Relaxed surfaces of LiZnSbS4 (I-4)

Miller indices refer to the conventional cell with roughly a = 5.7 Å, c = 10.1 Å. A slab's termination, or an adsorbate's site, needn't be the most stable one. Unless it was free, the lattice is the bulk crystal's, which may come from another functional.

A (100) slab (4 Li, 16 S, 4 Sb and 4 Zn atoms), relaxed in r2SCAN+rVV10:
28
Lattice="5.6842 0 0 0 9.9805 0 0 0 25.7215" pbc="T T F"
S 4.389 6.133 7.049
S 1.352 8.846 7.252
Sb 5.605 7.431 8.454
Li 2.941 5.149 8.63
Zn 2.537 9.531 9.026
S 1.471 1.355 9.953
S 1.356 6.304 9.994
S 4.334 8.713 10.035
S 4.296 3.733 10.056
Li 0.027 0.092 11.447
Zn 0.035 5.028 11.385
Sb 2.857 2.528 11.472
S 1.378 3.764 12.819
S 4.322 6.254 12.809
S 4.205 1.264 12.913
S 1.464 8.755 12.903
Sb 5.67 7.519 14.249
Zn 2.807 0.038 14.336
Li 2.815 5.083 14.275
S 1.486 1.314 15.727
S 4.192 3.722 15.687
S 4.23 8.723 15.665
S 1.371 6.346 15.769
Zn 0.305 4.541 16.695
Li 5.586 0.159 17.092
Sb 2.921 2.441 17.267
S 1.49 3.856 18.469
S 4.137 1.143 18.672

A (100) slab (6 Li, 24 S, 6 Sb and 6 Zn atoms), relaxed in r2SCAN+rVV10 with the first 18 atoms held:
42
Lattice="5.6842 0 0 0 9.9805 0 0 0 31.4056" pbc="T T F"
S 1.384 3.722 12.819
S 4.305 6.258 12.824
S 4.221 1.268 12.897
S 1.458 8.713 12.903
Zn 2.842 0 14.282
Li 2.842 4.99 14.282
Sb 0 7.485 14.282
S 1.463 1.268 15.666
S 4.3 3.722 15.745
S 1.379 6.258 15.739
S 4.227 8.713 15.661
Li 0 0 17.124
Sb 2.842 2.495 17.124
Zn 0 4.99 17.124
S 1.384 3.722 18.503
S 4.305 6.258 18.508
S 4.221 1.268 18.581
S 1.458 8.713 18.587
S 4.387 6.104 7.05
S 1.352 8.805 7.251
Sb 5.606 7.396 8.459
Li 2.939 5.128 8.634
Zn 2.541 9.496 9.018
S 1.472 1.322 9.94
S 1.353 6.271 10.004
S 4.334 8.684 10.034
S 4.305 3.724 10.056
Li 0.031 0.059 11.445
Sb 2.855 2.508 11.448
Zn 0.023 5.018 11.421
Zn 2.819 0.028 19.985
Li 2.811 5.049 19.961
Sb 5.671 7.499 19.958
S 4.222 8.714 21.349
S 1.489 1.281 21.402
S 4.192 3.694 21.372
S 1.37 6.312 21.466
Zn 0.301 4.506 22.387
Li 5.587 0.138 22.772
Sb 2.92 2.405 22.947
S 1.49 3.815 24.155
S 4.139 1.114 24.355
